Relaxed structures: Fm-3m NaCl(110) on Fd-3m Ge(110)

1 cell of NaCl(110) on 1 of Ge(110), with [1-10] along [1-10]; the film is strained by +1.9% and +1.9% in the plane and −1.3% along its normal. The learned potential PET-MAD placed the film on the substrate, for up to three pairs of terminations. DFT then relaxed up to 6 Å on each side of the interface, with the rest of the substrate held and the rest of the film rigid, and the same atoms of each slab alone.

The interface (10 Cl, 22 Ge, 2 H and 10 Na atoms), relaxed in r2SCAN+rVV10:
44
Lattice="4.0008 0 0 0 5.658 0 0 0 56" pbc="T T F"
H 2.002 5.136 7.548
H 0.011 1.942 7.552
Ge 0.004 2.852 8.794
Ge 2.004 4.229 8.794
Ge 2.004 0.001 10.765
Ge 0.004 1.418 10.765
Ge 0.002 2.829 12.768
Ge 2.003 4.246 12.767
Ge 2 0 14.768
Ge 0 1.415 14.768
Ge 0 2.829 16.768
Ge 2 4.244 16.768
Ge 2 0 18.769
Ge 0 1.415 18.769
Ge 0 2.829 20.769
Ge 2 4.244 20.769
Ge 2 0 22.77
Ge 0 1.415 22.77
Ge 0 2.835 24.772
Ge 2 4.248 24.77
Ge 0 1.374 26.762
Ge 2.001 5.625 26.789
Ge 0 3.098 28.489
Ge 2.001 4.464 28.959
Cl 0 2.12 30.95
Na 0.001 5.056 31.164
Na 2.001 2.185 32.897
Cl 2.001 5.006 33.053
Cl 0 2.17 34.895
Na 0 4.999 34.954
Na 2 2.167 36.874
Cl 2 4.996 36.874
Cl 0 2.167 38.812
Na 0 4.996 38.812
Na 2 2.167 40.749
Cl 2 4.996 40.749
Cl 0 2.167 42.686
Na 0 4.996 42.686
Na 1.997 2.168 44.592
Cl 2.001 4.996 44.637
Cl 4 2.168 46.546
Na 0.006 5 46.636
Na 1.997 2.172 48.318
Cl 2.005 4.996 48.51

The strained slab of Fm-3m NaCl(110) alone (10 Cl and 10 Na atoms), relaxed in r2SCAN+rVV10:
20
Lattice="4.0008 0 0 0 5.658 0 0 0 30.72" pbc="T T F"
Cl 0.007 2.15 6.624
Na 3.994 4.977 6.813
Na 2.004 2.151 8.492
Cl 1.996 4.978 8.591
Cl 3.995 2.145 10.51
Na 3.998 4.978 10.556
Na 2.002 2.149 12.46
Cl 2.002 4.978 12.46
Cl 0.001 2.149 14.398
Na 0.001 4.978 14.398
Na 2.002 2.149 16.335
Cl 2.002 4.978 16.335
Cl 0.001 2.149 18.272
Na 0.001 4.978 18.272
Na 1.998 2.15 20.178
Cl 2.002 4.978 20.223
Cl 0.001 2.15 22.133
Na 0.007 4.982 22.222
Na 1.998 2.154 23.904
Cl 2.006 4.978 24.096
